Relaxed structures: Fm-3m ZrC(100) on Fm-3m Li2O(111)

5 cells of ZrC(100) on 6 of Li2O(111), with [011] along [10-1]; the film is strained by +0.8% and −3.0% in the plane and +0.6% along its normal. The learned potential PET-MAD placed the film on the substrate, for up to three pairs of terminations. DFT then relaxed up to 6 Å on each side of the interface, with the rest of the substrate held and the rest of the film rigid, and the same atoms of each slab alone.

The interface (25 C, 84 Li, 42 O and 25 Zr atoms), relaxed in r2SCAN+rVV10:
176
Lattice="3.2277 0 0 0 16.7718 0 0 0 43.2" pbc="T T F"
Li 0.002 1.861 7.159
Li 1.616 4.657 7.159
Li 0.002 7.452 7.159
Li 1.616 10.247 7.159
Li 0.002 13.042 7.159
Li 1.616 15.838 7.159
O 0.003 -0.001 7.786
O 1.616 2.794 7.786
O 0.003 5.589 7.786
O 1.616 8.385 7.786
O 0.003 11.18 7.786
O 1.616 13.975 7.786
Li 1.618 0.932 8.445
Li 0.004 3.727 8.445
Li 1.618 6.522 8.445
Li 0.004 9.318 8.445
Li 1.618 12.113 8.445
Li 0.004 14.908 8.445
Li 1.614 2.793 9.756
Li 0 5.588 9.756
Li 1.614 8.383 9.756
Li 0 11.179 9.756
Li 1.614 13.974 9.756
Li 0 16.769 9.756
O 1.619 0.931 10.414
O 0.005 3.727 10.414
O 1.619 6.522 10.414
O 0.005 9.317 10.414
O 1.619 12.112 10.414
O 0.005 14.908 10.414
Li 0.001 1.862 11.06
Li 1.615 4.657 11.06
Li 0.001 7.452 11.06
Li 1.615 10.248 11.06
Li 0.001 13.043 11.06
Li 1.615 15.838 11.06
Li 1.614 0.932 12.366
Li 0 3.727 12.366
Li 1.614 6.522 12.366
Li 0 9.318 12.366
Li 1.614 12.113 12.366
Li 0 14.908 12.366
O 0 1.863 13.025
O 1.614 4.659 13.025
O 0 7.454 13.025
O 1.614 10.249 13.025
O 0 13.045 13.025
O 1.614 15.84 13.025
Li 0 0 13.683
Li 1.614 2.795 13.683
Li 0 5.591 13.683
Li 1.614 8.386 13.683
Li 0 11.181 13.683
Li 1.614 13.976 13.683
Li 0 1.863 15.001
Li 1.614 4.659 15.001
Li 0 7.454 15.001
Li 1.614 10.249 15.001
Li 0 13.045 15.001
Li 1.614 15.84 15.001
O 0 0 15.66
O 1.614 2.795 15.66
O 0 5.591 15.66
O 1.614 8.386 15.66
O 0 11.181 15.66
O 1.614 13.976 15.66
Li 1.614 0.932 16.319
Li 0 3.727 16.319
Li 1.614 6.522 16.319
Li 0 9.318 16.319
Li 1.614 12.113 16.319
Li 0 14.908 16.319
Li 0 0 17.637
Li 1.614 2.795 17.637
Li 0 5.591 17.637
Li 1.614 8.386 17.637
Li 0 11.181 17.637
Li 1.614 13.976 17.637
O 1.614 0.932 18.295
O 0 3.727 18.295
O 1.614 6.522 18.295
O 0 9.318 18.295
O 1.614 12.113 18.295
O 0 14.908 18.295
Li 0 1.863 18.954
Li 1.614 4.659 18.954
Li 0 7.454 18.954
Li 1.614 10.249 18.954
Li 0 13.045 18.954
Li 1.614 15.84 18.954
Li 1.6 6.511 20.233
Li 3.223 9.328 20.217
Li 1.628 0.933 20.337
Li 0.014 3.726 20.285
Li 1.609 12.133 20.262
Li 3.222 14.895 20.358
O 3.216 7.436 20.834
O 1.61 10.255 20.838
O 1.602 4.647 20.927
O 3.216 13.052 20.927
O 0.031 1.858 21.013
O 1.625 15.873 21.093
Li 1.606 8.39 21.451
Li 3.223 11.16 21.517
Li 1.668 2.809 21.627
Li 3.19 5.606 21.559
Li 0.019 0.017 21.672
Li 1.597 13.941 21.69
Li 0.01 7.479 22.739
Li 1.592 10.217 22.768
Li 1.502 4.713 22.91
Li 3.223 12.89 22.946
Li 0.106 2.173 23.065
O 1.575 8.408 23.32
Li 1.571 15.71 23.292
O 3.227 5.732 23.538
O 0.022 11.054 23.45
O 1.695 2.879 23.624
O 1.53 13.8 23.623
Li 3.148 9.229 23.97
Li 1.686 6.74 24.114
Li 1.701 11.806 24.302
O 0.246 16.612 24.306
Li 2.805 4.195 24.505
Li 3.057 14.55 24.476
Li 1.913 1.137 24.556
Zr 0.529 16.413 26.504
C 2.189 1.311 26.715
C 2.222 4.629 26.695
C 2.215 7.992 26.689
C 2.204 11.364 26.708
C 2.236 14.696 26.681
Zr 0.629 2.961 26.809
Zr 0.568 6.315 26.779
Zr 0.613 9.691 26.792
Zr 0.619 13.043 26.805
Zr 2.208 1.254 29.036
C 0.602 2.965 29.042
C 0.595 6.322 29.034
C 0.601 9.68 29.034
C 0.602 13.044 29.04
Zr 2.215 14.753 29.029
C 0.591 16.39 29.047
Zr 2.213 4.642 29.077
Zr 2.212 7.999 29.069
Zr 2.214 11.366 29.076
C 2.212 1.294 31.415
Zr 0.598 2.971 31.415
C 2.212 4.649 31.415
Zr 0.598 6.326 31.415
C 2.212 8.003 31.415
Zr 0.598 9.68 31.415
C 2.212 11.357 31.415
Zr 0.598 13.035 31.415
C 2.212 14.712 31.415
Zr 0.598 16.389 31.415
Zr 2.211 1.295 33.744
Zr 2.211 4.649 33.744
Zr 2.211 8.004 33.744
Zr 2.211 11.358 33.744
Zr 2.211 14.713 33.744
C 0.595 2.97 33.783
C 0.595 6.324 33.783
C 0.595 9.678 33.783
C 0.595 13.033 33.783
C 0.595 16.387 33.783
C 2.211 1.291 36.129
Zr 0.596 2.97 36.051
C 2.211 4.646 36.129
Zr 0.596 6.325 36.051
C 2.211 8 36.129
Zr 0.596 9.679 36.051
C 2.211 11.354 36.129
Zr 0.596 13.033 36.051
C 2.211 14.709 36.129
Zr 0.596 16.388 36.051

The strained slab of Fm-3m ZrC(100) alone (25 C and 25 Zr atoms), relaxed in r2SCAN+rVV10:
50
Lattice="3.2277 0 0 0 16.7718 0 0 0 23.04" pbc="T T F"
C 2.211 1.301 6.811
C 2.211 4.655 6.811
C 2.211 8.01 6.811
C 2.211 11.364 6.811
C 2.211 14.719 6.811
Zr 0.597 2.98 6.874
Zr 0.597 6.334 6.874
Zr 0.597 9.688 6.874
Zr 0.597 13.043 6.874
Zr 0.597 16.397 6.874
C 0.597 2.98 9.139
C 0.597 6.334 9.139
C 0.597 9.688 9.139
C 0.597 13.043 9.139
C 0.597 16.397 9.139
Zr 2.211 1.302 9.172
Zr 2.211 4.657 9.172
Zr 2.211 8.011 9.172
Zr 2.211 11.366 9.172
Zr 2.211 14.72 9.172
C 2.211 1.303 11.52
Zr 0.598 2.98 11.52
C 2.211 4.657 11.52
Zr 0.598 6.334 11.52
C 2.211 8.011 11.52
Zr 0.598 9.689 11.52
C 2.211 11.366 11.52
Zr 0.598 13.043 11.52
C 2.211 14.72 11.52
Zr 0.598 16.397 11.52
Zr 2.21 1.304 13.849
Zr 2.21 4.658 13.849
Zr 2.21 8.012 13.849
Zr 2.21 11.367 13.849
Zr 2.21 14.721 13.849
C 0.594 2.978 13.888
C 0.594 6.332 13.888
C 0.594 9.687 13.888
C 0.594 13.041 13.888
C 0.594 16.395 13.888
C 2.21 1.3 16.234
Zr 0.595 2.979 16.156
C 2.21 4.654 16.234
Zr 0.595 6.333 16.156
C 2.21 8.008 16.234
Zr 0.595 9.687 16.156
C 2.21 11.363 16.234
Zr 0.595 13.042 16.156
C 2.21 14.717 16.234
Zr 0.595 16.396 16.156
